Relaxed structures from a DFT study of these cases:
- cleavage on the (110) plane of Pt (Fm-3m)
- the (110) surface of Pt (Fm-3m)

They can include metastable forms, forms that only their symmetry keeps from distorting, and reference structures, such as a clean host or a free molecule. Many lattices were held, and may come from another functional. Learned potentials proposed many of the starting structures, and made any amorphous part.

A slab (11 Pt atoms), relaxed in r2SCAN with the first 3 atoms held:
11
Lattice="2.7858 0 0 0 3.9397 0 0 0 26.4" pbc="T T F"
Pt 1.393 1.971 11.822
Pt 0 0.001 13.215
Pt 1.393 1.971 14.607
Pt 1.389 1.971 6.391
Pt 2.781 0.001 7.549
Pt 1.387 1.971 9.069
Pt 2.78 0.001 10.426
Pt 2.774 0.001 16.003
Pt 1.388 1.971 17.361
Pt 0.026 0.001 18.881
Pt 1.43 1.971 20.04

A slab (22 Pt atoms), relaxed in r2SCAN with the first 6 atoms held:
22
Lattice="2.7858 0 0 0 7.8795 0 0 0 26.4" pbc="T T F"
Pt 1.393 1.97 11.822
Pt 1.393 5.91 11.822
Pt 0 0 13.215
Pt 0 3.94 13.215
Pt 1.393 1.97 14.607
Pt 1.393 5.91 14.607
Pt 1.393 1.97 6.393
Pt 1.393 5.91 6.393
Pt 0 0 7.548
Pt 0 3.94 7.548
Pt 1.393 1.97 9.069
Pt 1.393 5.91 9.069
Pt 0 0 10.434
Pt 0 3.94 10.434
Pt 0 0 15.996
Pt 0 3.94 15.996
Pt 1.393 1.97 17.36
Pt 1.393 5.91 17.36
Pt 0 0 18.881
Pt 0 3.94 18.881
Pt 1.393 1.97 20.036
Pt 1.393 5.91 20.036

A slab (22 Pt atoms), relaxed in r2SCAN with the first 4 atoms held:
22
Lattice="2.7858 0 0 0 7.8795 0 0 0 27.8" pbc="T T F"
Pt 0.002 0 13.214
Pt 0.002 3.94 13.214
Pt 1.395 1.97 14.607
Pt 1.395 5.91 14.607
Pt 1.395 1.956 6.499
Pt 0.002 3.964 7.595
Pt 0.002 7.839 7.618
Pt 1.395 5.897 8.832
Pt 1.395 1.971 9.173
Pt 0.002 4.012 10.412
Pt 0.002 7.801 10.408
Pt 1.395 1.971 11.836
Pt 1.395 5.91 11.812
Pt 0.002 0 16.01
Pt 0.002 3.939 15.985
Pt 1.395 1.898 17.41
Pt 1.395 5.988 17.414
Pt 0.002 3.939 18.649
Pt 0.002 0.014 18.99
Pt 1.395 1.947 20.226
Pt 1.395 5.951 20.203
Pt 0.002 3.954 21.322

A slab (44 Pt atoms), relaxed in r2SCAN with the first 12 atoms held:
44
Lattice="5.5716 0 0 0 7.8795 0 0 0 26.4" pbc="T T F"
Pt 1.393 1.97 11.822
Pt 4.179 1.97 11.822
Pt 1.393 5.91 11.822
Pt 4.179 5.91 11.822
Pt 0 0 13.215
Pt 2.786 0 13.215
Pt 0 3.94 13.215
Pt 2.786 3.94 13.215
Pt 1.393 1.97 14.607
Pt 4.179 1.97 14.607
Pt 1.393 5.91 14.607
Pt 4.179 5.91 14.607
Pt 1.393 1.97 6.392
Pt 4.179 1.97 6.392
Pt 1.393 5.91 6.392
Pt 4.179 5.91 6.392
Pt 0 0 7.551
Pt 2.786 0 7.551
Pt 0 3.94 7.551
Pt 2.786 3.94 7.551
Pt 1.393 1.97 9.071
Pt 4.179 1.97 9.071
Pt 1.393 5.91 9.071
Pt 4.179 5.91 9.071
Pt 0 0 10.428
Pt 2.786 0 10.428
Pt 0 3.94 10.428
Pt 2.786 3.94 10.428
Pt 0 0 16.001
Pt 2.786 0 16.001
Pt 0 3.94 16.001
Pt 2.786 3.94 16.001
Pt 1.393 1.97 17.358
Pt 4.179 1.97 17.358
Pt 1.393 5.91 17.358
Pt 4.179 5.91 17.358
Pt 0 0 18.878
Pt 2.786 0 18.878
Pt 0 3.94 18.878
Pt 2.786 3.94 18.878
Pt 1.393 1.97 20.037
Pt 4.179 1.97 20.037
Pt 1.393 5.91 20.037
Pt 4.179 5.91 20.037

A slab (44 Pt atoms), relaxed in r2SCAN with the first 8 atoms held:
44
Lattice="5.5716 0 0 0 7.8795 0 0 0 27.8" pbc="T T F"
Pt 0 0 13.215
Pt 2.786 0 13.215
Pt 0 3.94 13.215
Pt 2.786 3.94 13.215
Pt 1.393 1.97 14.607
Pt 4.179 1.97 14.607
Pt 1.393 5.91 14.607
Pt 4.179 5.91 14.607
Pt 1.383 5.934 6.428
Pt 1.377 1.976 6.501
Pt 4.164 1.979 6.47
Pt 2.8 4.019 7.519
Pt 5.532 4.02 7.517
Pt 5.53 7.823 7.546
Pt 2.797 7.827 7.563
Pt 4.169 5.909 8.904
Pt 1.381 1.98 9.139
Pt 4.166 1.971 9.092
Pt 1.382 5.912 9.05
Pt 2.789 3.977 10.415
Pt 5.55 3.979 10.407
Pt 2.788 7.844 10.433
Pt 5.551 7.845 10.418
Pt 1.385 1.976 11.821
Pt 4.175 1.978 11.806
Pt 1.387 5.904 11.82
Pt 4.177 5.905 11.825
Pt 0.002 0.004 16.035
Pt 2.787 0.003 15.953
Pt 2.787 3.936 15.961
Pt 0.002 3.938 16.074
Pt 1.379 1.962 17.384
Pt 4.2 1.967 17.386
Pt 1.381 5.918 17.376
Pt 4.203 5.915 17.377
Pt 2.791 3.939 18.595
Pt 0.011 0.008 18.912
Pt 2.796 0.005 18.857
Pt 1.394 1.996 20.071
Pt 4.201 1.993 20.073
Pt 1.393 5.893 20.054
Pt 4.204 5.896 20.051
Pt 0.011 3.948 21.097
Pt 2.801 3.949 21.253
